Relaxed crystal structures

V2WMo (Fm-3m), relaxed in r2SCAN:
{"group": "Fm-3m", "cell": {"a": 6.122}, "sites": [["V", "8c", 0.25, 0.25, 0.25], ["W", "4a", 0, 0, 0], ["Mo", "4b", 0.5, 0.5, 0.5]]}

V2MoRe (Fm-3m), relaxed in r2SCAN:
{"group": "Fm-3m", "cell": {"a": 6.074}, "sites": [["V", "8c", 0.25, 0.25, 0.25], ["Mo", "4a", 0, 0, 0], ["Re", "4b", 0.5, 0.5, 0.5]]}

HfMoRe2 (Fm-3m), relaxed in r2SCAN:
{"group": "Fm-3m", "cell": {"a": 6.367}, "sites": [["Hf", "4a", 0, 0, 0], ["Mo", "4b", 0.5, 0.5, 0.5], ["Re", "8c", 0.25, 0.25, 0.25]]}

V2MoOs (Fm-3m), relaxed in r2SCAN:
{"group": "Fm-3m", "cell": {"a": 6.051}, "sites": [["V", "8c", 0.25, 0.25, 0.25], ["Mo", "4a", 0, 0, 0], ["Os", "4b", 0.5, 0.5, 0.5]]}
